Relaxed crystal structures

Bi2OF4 (C2/c), relaxed in r2SCAN+rVV10:
{"group": "C2/c", "cell": {"a": 13.07, "b": 5.946, "c": 5.429, "beta": 114.9}, "sites": [["Bi", "8f", 0.1095, 0.2207, 0.138], ["O", "4e", 0, 0.9823, 0.25], ["F", "8f", 0.0775, 0.3576, 0.5182], ["F", "8f", 0.2268, -0.0071, 1.0004]]}

TlBi15O8F32 (P1), relaxed in r2SCAN+rVV10:
{"group": "P1", "cell": {"a": 11.853, "b": 8.015, "c": 8.044, "alpha": 94.23, "beta": 90.26, "gamma": 90.72}, "sites": [["Tl", "1a", 0.109, 0.1359, 0.9058], ["Bi", "1a", 0.11, 0.6229, 0.4033], ["Bi", "1a", 0.6083, 0.6265, 0.9037], ["Bi", "1a", 0.6112, 0.1265, 0.4059], ["Bi", "1a", 0.8925, 0.3513, 0.1249], ["Bi", "1a", 0.8904, 0.8462, 0.6199], ["Bi", "1a", 0.3911, 0.8449, 0.1259], ["Bi", "1a", 0.3892, 0.3416, 0.6222], ["Bi", "1a", 0.8905, 0.8838, 0.0931], ["Bi", "1a", 0.8901, 0.3732, 0.5998], ["Bi", "1a", 0.3879, 0.3704, 0.096], ["Bi", "1a", 0.3892, 0.8724, 0.5955], ["Bi", "1a", 0.1098, 0.6714, 0.8737], ["Bi", "1a", 0.1098, 0.1492, 0.371], ["Bi", "1a", 0.6095, 0.1564, 0.8776], ["Bi", "1a", 0.6087, 0.6535, 0.3734], ["O", "1a", -0.0033, 0.1222, 0.139], ["O", "1a", 0.0027, 0.6148, 0.6366], ["O", "1a", 0.4984, 0.616, 0.1349], ["O", "1a", 0.4997, 0.1143, 0.6362], ["O", "1a", 0.001, 0.9, 0.861], ["O", "1a", 0.0032, 0.3815, 0.3745], ["O", "1a", 0.4956, 0.3857, 0.8665], ["O", "1a", 0.5002, 0.8849, 0.3637], ["F", "1a", 0.0772, 0.4061, 0.0378], ["F", "1a", 0.0775, 0.893, 0.5323], ["F", "1a", 0.5786, 0.8996, 0.0405], ["F", "1a", 0.5767, 0.3981, 0.5437], ["F", "1a", 0.9154, 0.2238, 0.8614], ["F", "1a", 0.9223, 0.7054, 0.3485], ["F", "1a", 0.4207, 0.7147, 0.851], ["F", "1a", 0.4238, 0.2136, 0.352], ["F", "1a", 0.9242, 0.612, 0.9567], ["F", "1a", 0.9207, 0.0975, 0.4631], ["F", "1a", 0.4255, 0.101, 0.9678], ["F", "1a", 0.4229, 0.5967, 0.458], ["F", "1a", 0.0789, 0.8026, 0.1477], ["F", "1a", 0.0802, 0.262, 0.6658], ["F", "1a", 0.577, 0.2951, 0.1502], ["F", "1a", 0.5778, 0.7882, 0.6457], ["F", "1a", 0.2285, 0.3819, 0.3904], ["F", "1a", 0.2259, 0.9104, 0.8647], ["F", "1a", 0.728, 0.8851, 0.3911], ["F", "1a", 0.7244, 0.3895, 0.89], ["F", "1a", 0.773, 0.8669, 0.8633], ["F", "1a", 0.7734, 0.3578, 0.3724], ["F", "1a", 0.2635, 0.3176, 0.8653], ["F", "1a", 0.2735, 0.8462, 0.3623], ["F", "1a", 0.7738, 0.612, 0.6129], ["F", "1a", 0.7706, 0.1218, 0.1106], ["F", "1a", 0.2755, 0.1091, 0.5883], ["F", "1a", 0.2719, 0.6122, 0.0938], ["F", "1a", 0.226, 0.1392, 0.1339], ["F", "1a", 0.2286, 0.6357, 0.6331], ["F", "1a", 0.726, 0.6437, 0.1322], ["F", "1a", 0.7275, 0.1408, 0.6357]]}

AgBi15O8F32 (P1), relaxed in r2SCAN+rVV10:
{"group": "P1", "cell": {"a": 11.884, "b": 8.043, "c": 8.052, "alpha": 95.15, "beta": 90.52, "gamma": 89.94}, "sites": [["Ag", "1a", 0.1118, 0.0324, 0.9816], ["Bi", "1a", 0.1086, 0.6177, 0.4055], ["Bi", "1a", 0.607, 0.6228, 0.9025], ["Bi", "1a", 0.6105, 0.1308, 0.4024], ["Bi", "1a", 0.8962, 0.3366, 0.1069], ["Bi", "1a", 0.8937, 0.8501, 0.6268], ["Bi", "1a", 0.3942, 0.846, 0.1284], ["Bi", "1a", 0.3897, 0.3535, 0.6229], ["Bi", "1a", 0.8794, 0.8616, 0.1038], ["Bi", "1a", 0.8867, 0.3754, 0.5954], ["Bi", "1a", 0.3871, 0.3742, 0.0897], ["Bi", "1a", 0.39, 0.8819, 0.5957], ["Bi", "1a", 0.1097, 0.6213, 0.8754], ["Bi", "1a", 0.1114, 0.158, 0.4056], ["Bi", "1a", 0.6082, 0.1538, 0.8734], ["Bi", "1a", 0.6101, 0.6551, 0.378], ["O", "1a", -0.0037, 0.1047, 0.1442], ["O", "1a", -0.0002, 0.6163, 0.6396], ["O", "1a", 0.5001, 0.616, 0.1329], ["O", "1a", 0.4997, 0.1184, 0.6321], ["O", "1a", 0.0007, 0.8768, 0.8777], ["O", "1a", 0.0004, 0.3822, 0.3721], ["O", "1a", 0.4998, 0.3846, 0.8645], ["O", "1a", 0.5004, 0.8856, 0.3648], ["F", "1a", 0.0749, 0.4098, 0.0534], ["F", "1a", 0.0771, 0.8968, 0.5416], ["F", "1a", 0.5771, 0.8998, 0.0415], ["F", "1a", 0.5791, 0.4029, 0.5429], ["F", "1a", 0.9145, 0.2116, 0.8544], ["F", "1a", 0.9205, 0.7124, 0.3608], ["F", "1a", 0.4227, 0.7105, 0.8483], ["F", "1a", 0.424, 0.213, 0.3479], ["F", "1a", 0.9184, 0.5925, 0.9482], ["F", "1a", 0.9229, 0.0999, 0.4646], ["F", "1a", 0.4222, 0.1024, 0.9548], ["F", "1a", 0.4236, 0.6044, 0.4578], ["F", "1a", 0.073, 0.7686, 0.1481], ["F", "1a", 0.0778, 0.2919, 0.6534], ["F", "1a", 0.5769, 0.2891, 0.146], ["F", "1a", 0.5775, 0.7928, 0.6475], ["F", "1a", 0.2294, 0.3817, 0.3923], ["F", "1a", 0.2282, 0.8888, 0.8616], ["F", "1a", 0.7286, 0.8852, 0.3907], ["F", "1a", 0.7239, 0.3844, 0.8946], ["F", "1a", 0.7746, 0.8536, 0.8694], ["F", "1a", 0.7708, 0.3554, 0.3692], ["F", "1a", 0.2742, 0.3789, 0.8611], ["F", "1a", 0.2734, 0.8632, 0.3653], ["F", "1a", 0.7735, 0.6223, 0.6049], ["F", "1a", 0.773, 0.1057, 0.1135], ["F", "1a", 0.2747, 0.1241, 0.5989], ["F", "1a", 0.2734, 0.6199, 0.11], ["F", "1a", 0.2276, 0.1512, 0.1286], ["F", "1a", 0.2273, 0.6262, 0.6344], ["F", "1a", 0.7277, 0.6447, 0.133], ["F", "1a", 0.7261, 0.1419, 0.6332]]}

Bi15AuO8F32 (P1), relaxed in r2SCAN+rVV10:
{"group": "P1", "cell": {"a": 11.86, "b": 8.025, "c": 8.159, "alpha": 95.31, "beta": 90.43, "gamma": 89.12}, "sites": [["Au", "1a", 0.1168, -0.0045, 1.0124], ["Bi", "1a", 0.108, 0.6251, 0.4063], ["Bi", "1a", 0.6087, 0.6124, 0.9076], ["Bi", "1a", 0.6092, 0.1313, 0.4027], ["Bi", "1a", 0.9012, 0.3177, 0.0873], ["Bi", "1a", 0.9092, 0.8907, 0.6608], ["Bi", "1a", 0.3939, 0.8403, 0.1236], ["Bi", "1a", 0.3926, 0.3679, 0.6271], ["Bi", "1a", 0.8714, 0.8528, 0.1204], ["Bi", "1a", 0.8788, 0.4077, 0.5821], ["Bi", "1a", 0.3894, 0.3716, 0.0905], ["Bi", "1a", 0.3881, 0.8903, 0.59], ["Bi", "1a", 0.1041, 0.576, 0.8594], ["Bi", "1a", 0.1094, 0.168, 0.4212], ["Bi", "1a", 0.6061, 0.1411, 0.8672], ["Bi", "1a", 0.6122, 0.6572, 0.3846], ["O", "1a", -0.0028, 0.0811, 0.1625], ["O", "1a", -0.0002, 0.6348, 0.6307], ["O", "1a", 0.5006, 0.607, 0.1324], ["O", "1a", 0.4978, 0.1236, 0.6297], ["O", "1a", 0.0046, 0.8493, 0.9036], ["O", "1a", -0.0004, 0.4007, 0.3705], ["O", "1a", 0.5009, 0.3774, 0.8675], ["O", "1a", 0.4969, 0.894, 0.3641], ["F", "1a", 0.0783, 0.3473, 0.0186], ["F", "1a", 0.0871, 0.9475, 0.6017], ["F", "1a", 0.5787, 0.8867, 0.0431], ["F", "1a", 0.5848, 0.419, 0.5592], ["F", "1a", 0.9085, 0.1607, 0.8522], ["F", "1a", 0.9452, 0.8024, 0.3842], ["F", "1a", 0.4277, 0.7043, 0.8474], ["F", "1a", 0.4278, 0.2399, 0.3567], ["F", "1a", 0.9171, 0.5202, 0.8885], ["F", "1a", 0.9246, 0.1267, 0.4837], ["F", "1a", 0.4213, 0.0919, 0.9516], ["F", "1a", 0.4229, 0.613, 0.4559], ["F", "1a", 0.0295, 0.6531, 0.1372], ["F", "1a", 0.0777, 0.3266, 0.6647], ["F", "1a", 0.5735, 0.2697, 0.1386], ["F", "1a", 0.5767, 0.7967, 0.643], ["F", "1a", 0.226, 0.3895, 0.3856], ["F", "1a", 0.236, 0.8787, 0.8769], ["F", "1a", 0.724, 0.8876, 0.3621], ["F", "1a", 0.7237, 0.3636, 0.8979], ["F", "1a", 0.7769, 0.8308, 0.875], ["F", "1a", 0.7667, 0.3663, 0.3597], ["F", "1a", 0.2772, 0.3789, 0.8611], ["F", "1a", 0.2684, 0.8764, 0.3664], ["F", "1a", 0.7774, 0.6486, 0.5689], ["F", "1a", 0.7732, 0.0971, 0.1164], ["F", "1a", 0.2763, 0.1412, 0.594], ["F", "1a", 0.2698, 0.6202, 0.1145], ["F", "1a", 0.2316, 0.128, 0.1463], ["F", "1a", 0.2288, 0.6191, 0.6371], ["F", "1a", 0.7335, 0.621, 0.1325], ["F", "1a", 0.723, 0.1291, 0.6289]]}

NaBi15O8F32 (P1), relaxed in r2SCAN+rVV10:
{"group": "P1", "cell": {"a": 11.866, "b": 8.005, "c": 8.061, "alpha": 93.57, "beta": 90.35, "gamma": 90.98}, "sites": [["Na", "1a", 0.1299, 0.1365, 0.8844], ["Bi", "1a", 0.1143, 0.6182, 0.4012], ["Bi", "1a", 0.6039, 0.6235, 0.9057], ["Bi", "1a", 0.6128, 0.1344, 0.4085], ["Bi", "1a", 0.8998, 0.3193, 0.1147], ["Bi", "1a", 0.8948, 0.8496, 0.6266], ["Bi", "1a", 0.391, 0.8393, 0.1237], ["Bi", "1a", 0.3911, 0.3495, 0.6281], ["Bi", "1a", 0.8968, 0.8663, 0.0807], ["Bi", "1a", 0.8948, 0.3682, 0.5957], ["Bi", "1a", 0.3785, 0.355, 0.0988], ["Bi", "1a", 0.3884, 0.8785, 0.5945], ["Bi", "1a", 0.1188, 0.6552, 0.8741], ["Bi", "1a", 0.1149, 0.1492, 0.3821], ["Bi", "1a", 0.6085, 0.1592, 0.8773], ["Bi", "1a", 0.6089, 0.6633, 0.3827], ["O", "1a", 0.9883, 0.0812, 0.1571], ["O", "1a", 0.0017, 0.618, 0.6207], ["O", "1a", 0.506, 0.6164, 0.1372], ["O", "1a", 0.4998, 0.1162, 0.638], ["O", "1a", 0.9968, 0.8694, 0.8656], ["O", "1a", 0.0036, 0.3818, 0.3595], ["O", "1a", 0.5016, 0.3838, 0.8643], ["O", "1a", 0.4996, 0.8895, 0.3637], ["F", "1a", 0.069, 0.3889, 0.0354], ["F", "1a", 0.0809, 0.9015, 0.5372], ["F", "1a", 0.5675, 0.9014, 0.021], ["F", "1a", 0.5766, 0.4084, 0.5398], ["F", "1a", 0.9108, 0.1967, 0.8556], ["F", "1a", 0.9166, 0.7641, 0.3199], ["F", "1a", 0.4198, 0.6962, 0.8496], ["F", "1a", 0.4215, 0.2164, 0.3574], ["F", "1a", 0.9129, 0.6077, 0.9902], ["F", "1a", 0.9222, 0.1069, 0.4782], ["F", "1a", 0.4161, 0.1037, 0.9582], ["F", "1a", 0.4238, 0.6051, 0.4557], ["F", "1a", 0.0806, 0.774, 0.1361], ["F", "1a", 0.0802, 0.2845, 0.6446], ["F", "1a", 0.5751, 0.2722, 0.1477], ["F", "1a", 0.5726, 0.7802, 0.649], ["F", "1a", 0.2311, 0.3915, 0.393], ["F", "1a", 0.2289, 0.8742, 0.8813], ["F", "1a", 0.7209, 0.8989, 0.4357], ["F", "1a", 0.725, 0.3944, 0.927], ["F", "1a", 0.7791, 0.8682, 0.8697], ["F", "1a", 0.7744, 0.3562, 0.3681], ["F", "1a", 0.2726, 0.357, 0.8657], ["F", "1a", 0.2724, 0.86, 0.3643], ["F", "1a", 0.775, 0.6193, 0.6114], ["F", "1a", 0.773, 0.0587, 0.1361], ["F", "1a", 0.273, 0.1163, 0.6028], ["F", "1a", 0.2707, 0.6071, 0.1116], ["F", "1a", 0.2318, 0.1552, 0.1437], ["F", "1a", 0.23, 0.6356, 0.6281], ["F", "1a", 0.7434, 0.7243, 0.1385], ["F", "1a", 0.7248, 0.1725, 0.6431]]}

Bi16O7SF32 (P1), relaxed in r2SCAN+rVV10:
{"group": "P1", "cell": {"a": 11.94, "b": 8.094, "c": 8.179, "alpha": 93.04, "beta": 89.76, "gamma": 89.26}, "sites": [["Bi", "1a", 0.122, 0.126, 0.876], ["Bi", "1a", 0.1112, 0.6405, 0.3647], ["Bi", "1a", 0.6069, 0.6187, 0.8764], ["Bi", "1a", 0.614, 0.1306, 0.377], ["Bi", "1a", 0.8853, 0.3413, 0.0741], ["Bi", "1a", 0.8993, 0.8691, 0.5908], ["Bi", "1a", 0.394, 0.8448, 0.0931], ["Bi", "1a", 0.4021, 0.355, 0.602], ["Bi", "1a", 0.8787, 0.8338, 0.0383], ["Bi", "1a", 0.895, 0.403, 0.5599], ["Bi", "1a", 0.3915, 0.372, 0.0678], ["Bi", "1a", 0.3958, 0.8808, 0.5577], ["Bi", "1a", 0.1111, 0.645, 0.8229], ["Bi", "1a", 0.1299, 0.1868, 0.3896], ["Bi", "1a", 0.6145, 0.147, 0.8461], ["Bi", "1a", 0.6138, 0.6633, 0.3461], ["S", "1a", 0.0082, 0.0766, 0.1399], ["O", "1a", 0.0044, 0.6348, 0.5913], ["O", "1a", 0.5052, 0.6153, 0.1045], ["O", "1a", 0.5038, 0.1196, 0.603], ["O", "1a", -0.0007, 0.8752, 0.8281], ["O", "1a", 0.0107, 0.4077, 0.342], ["O", "1a", 0.5052, 0.3859, 0.8347], ["O", "1a", 0.5036, 0.8942, 0.3316], ["F", "1a", 0.0757, 0.3851, -0.006], ["F", "1a", 0.0881, 0.9218, 0.5197], ["F", "1a", 0.5826, 0.8927, 0.0034], ["F", "1a", 0.5843, 0.407, 0.5117], ["F", "1a", 0.9293, 0.2094, 0.8259], ["F", "1a", 0.9299, 0.7503, 0.3239], ["F", "1a", 0.4273, 0.7151, 0.8221], ["F", "1a", 0.4271, 0.2299, 0.3297], ["F", "1a", 0.9123, 0.5747, 0.8809], ["F", "1a", 0.9451, 0.1367, 0.4785], ["F", "1a", 0.4263, 0.1038, 0.9298], ["F", "1a", 0.4287, 0.6146, 0.4318], ["F", "1a", 0.0537, 0.7095, 0.0885], ["F", "1a", 0.0901, 0.3316, 0.6392], ["F", "1a", 0.5791, 0.2747, 0.1099], ["F", "1a", 0.5785, 0.7877, 0.6104], ["F", "1a", 0.2394, 0.4146, 0.3616], ["F", "1a", 0.2244, 0.8771, 0.8874], ["F", "1a", 0.7276, 0.8915, 0.3378], ["F", "1a", 0.7296, 0.3734, 0.863], ["F", "1a", 0.7677, 0.859, 0.8124], ["F", "1a", 0.7833, 0.3484, 0.332], ["F", "1a", 0.2801, 0.3716, 0.8412], ["F", "1a", 0.2786, 0.8903, 0.3327], ["F", "1a", 0.7785, 0.6334, 0.5464], ["F", "1a", 0.7734, 0.1118, 0.0537], ["F", "1a", 0.2797, 0.1297, 0.5998], ["F", "1a", 0.2791, 0.6213, 0.0925], ["F", "1a", 0.2392, 0.1673, 0.1012], ["F", "1a", 0.2325, 0.6632, 0.5996], ["F", "1a", 0.7318, 0.6153, 0.1019], ["F", "1a", 0.7294, 0.1348, 0.5998]]}

TlBi11O6F24 (P1), relaxed in r2SCAN+rVV10:
{"group": "P1", "cell": {"a": 7.104, "b": 7.195, "c": 12.44, "alpha": 98.66, "beta": 82.14, "gamma": 68.08}, "sites": [["Tl", "1a", 0.271, 0.9422, 0.9383], ["Bi", "1a", 0.6074, 0.615, 0.27], ["Bi", "1a", 0.9252, 0.2947, 0.6028], ["Bi", "1a", 0.7361, 0.0396, 0.0636], ["Bi", "1a", 0.3876, 0.3866, 0.733], ["Bi", "1a", 0.067, 0.7168, 0.3973], ["Bi", "1a", 0.1999, 0.5819, 0.0824], ["Bi", "1a", 0.5278, 0.2552, 0.4185], ["Bi", "1a", 0.8528, 0.9234, 0.7462], ["Bi", "1a", 0.8211, 0.3968, 0.9174], ["Bi", "1a", 0.4586, 0.7582, 0.5832], ["Bi", "1a", 0.1436, 0.0757, 0.2477], ["O", "1a", 0.07, 0.9195, 0.0941], ["O", "1a", 0.4059, 0.595, 0.4221], ["O", "1a", 0.7276, 0.2745, 0.7604], ["O", "1a", 0.9409, 0.0529, 0.9078], ["O", "1a", 0.5846, 0.4188, 0.5827], ["O", "1a", 0.2697, 0.7326, 0.2434], ["F", "1a", 0.468, 0.6841, 0.0186], ["F", "1a", 0.8005, 0.3588, 0.3654], ["F", "1a", 0.1159, 0.0366, 0.6899], ["F", "1a", 0.5493, 0.3053, 0.979], ["F", "1a", 0.1871, 0.6532, 0.6359], ["F", "1a", 0.8722, 0.9741, 0.3101], ["F", "1a", 0.1784, 0.6425, 0.9062], ["F", "1a", 0.5282, 0.3184, 0.2344], ["F", "1a", 0.8375, 1.0086, 0.5674], ["F", "1a", 0.8356, 0.3205, 0.0993], ["F", "1a", 0.4404, 0.7151, 0.7754], ["F", "1a", 0.1556, 0.002, 0.4346], ["F", "1a", 0.4898, 0.9662, 0.2577], ["F", "1a", 0.802, 0.6528, 0.5985], ["F", "1a", 0.1825, 0.2647, 0.9099], ["F", "1a", 0.5126, 0.038, 0.7287], ["F", "1a", 0.1881, 0.3603, 0.4036], ["F", "1a", 0.8516, 0.6833, 0.0687], ["F", "1a", 0.6352, 0.8929, 0.9074], ["F", "1a", 0.0069, 0.5399, 0.2456], ["F", "1a", 0.33, 0.2156, 0.578], ["F", "1a", 0.3254, 0.1244, 0.0887], ["F", "1a", 0.9825, 0.4748, 0.7567], ["F", "1a", 0.6528, 0.8011, 0.4233]]}

Bi15SbO8F32 (P1), relaxed in r2SCAN+rVV10:
{"group": "P1", "cell": {"a": 11.835, "b": 8.036, "c": 8.072, "alpha": 95.81, "beta": 90.57, "gamma": 89.88}, "sites": [["Sb", "1a", 0.1013, 0.1011, 0.9215], ["Bi", "1a", 0.1092, 0.6227, 0.4053], ["Bi", "1a", 0.6086, 0.6245, 0.9046], ["Bi", "1a", 0.6095, 0.1261, 0.4027], ["Bi", "1a", 0.8921, 0.3474, 0.1251], ["Bi", "1a", 0.8908, 0.8479, 0.6262], ["Bi", "1a", 0.3897, 0.8495, 0.1256], ["Bi", "1a", 0.3903, 0.3526, 0.6234], ["Bi", "1a", 0.8875, 0.8702, 0.1], ["Bi", "1a", 0.8909, 0.3766, 0.5947], ["Bi", "1a", 0.3895, 0.3769, 0.0906], ["Bi", "1a", 0.3911, 0.881, 0.5949], ["Bi", "1a", 0.1108, 0.6395, 0.8778], ["Bi", "1a", 0.1118, 0.1532, 0.385], ["Bi", "1a", 0.6097, 0.1531, 0.8727], ["Bi", "1a", 0.6094, 0.6534, 0.3754], ["O", "1a", 0.003, 0.1123, 0.1311], ["O", "1a", -0.0011, 0.6176, 0.6352], ["O", "1a", 0.4995, 0.616, 0.1326], ["O", "1a", 0.5006, 0.1193, 0.6312], ["O", "1a", 0.0022, 0.884, 0.8731], ["O", "1a", -0.0018, 0.3832, 0.3662], ["O", "1a", 0.5008, 0.3841, 0.865], ["O", "1a", 0.4997, 0.8851, 0.3674], ["F", "1a", 0.0771, 0.4071, 0.0545], ["F", "1a", 0.0776, 0.899, 0.5427], ["F", "1a", 0.5779, 0.9007, 0.0453], ["F", "1a", 0.5791, 0.4026, 0.5425], ["F", "1a", 0.9268, 0.2051, 0.8518], ["F", "1a", 0.9208, 0.709, 0.3539], ["F", "1a", 0.4225, 0.7109, 0.851], ["F", "1a", 0.4239, 0.2106, 0.3471], ["F", "1a", 0.9199, 0.6001, 0.9548], ["F", "1a", 0.9223, 0.0988, 0.4533], ["F", "1a", 0.4208, 0.0997, 0.9504], ["F", "1a", 0.4221, 0.6036, 0.4568], ["F", "1a", 0.0745, 0.782, 0.151], ["F", "1a", 0.0773, 0.2988, 0.6426], ["F", "1a", 0.577, 0.2901, 0.146], ["F", "1a", 0.577, 0.7933, 0.65], ["F", "1a", 0.2275, 0.3818, 0.389], ["F", "1a", 0.2216, 0.8767, 0.9042], ["F", "1a", 0.727, 0.8825, 0.3918], ["F", "1a", 0.7269, 0.3816, 0.8918], ["F", "1a", 0.7745, 0.8579, 0.8688], ["F", "1a", 0.7724, 0.3628, 0.3652], ["F", "1a", 0.2756, 0.3799, 0.8613], ["F", "1a", 0.2724, 0.8617, 0.3664], ["F", "1a", 0.773, 0.6209, 0.6071], ["F", "1a", 0.7756, 0.1156, 0.1111], ["F", "1a", 0.2749, 0.1238, 0.5984], ["F", "1a", 0.2731, 0.6202, 0.1118], ["F", "1a", 0.2235, 0.1294, 0.1327], ["F", "1a", 0.2264, 0.639, 0.6359], ["F", "1a", 0.7277, 0.6412, 0.1339], ["F", "1a", 0.7274, 0.1399, 0.6331]]}
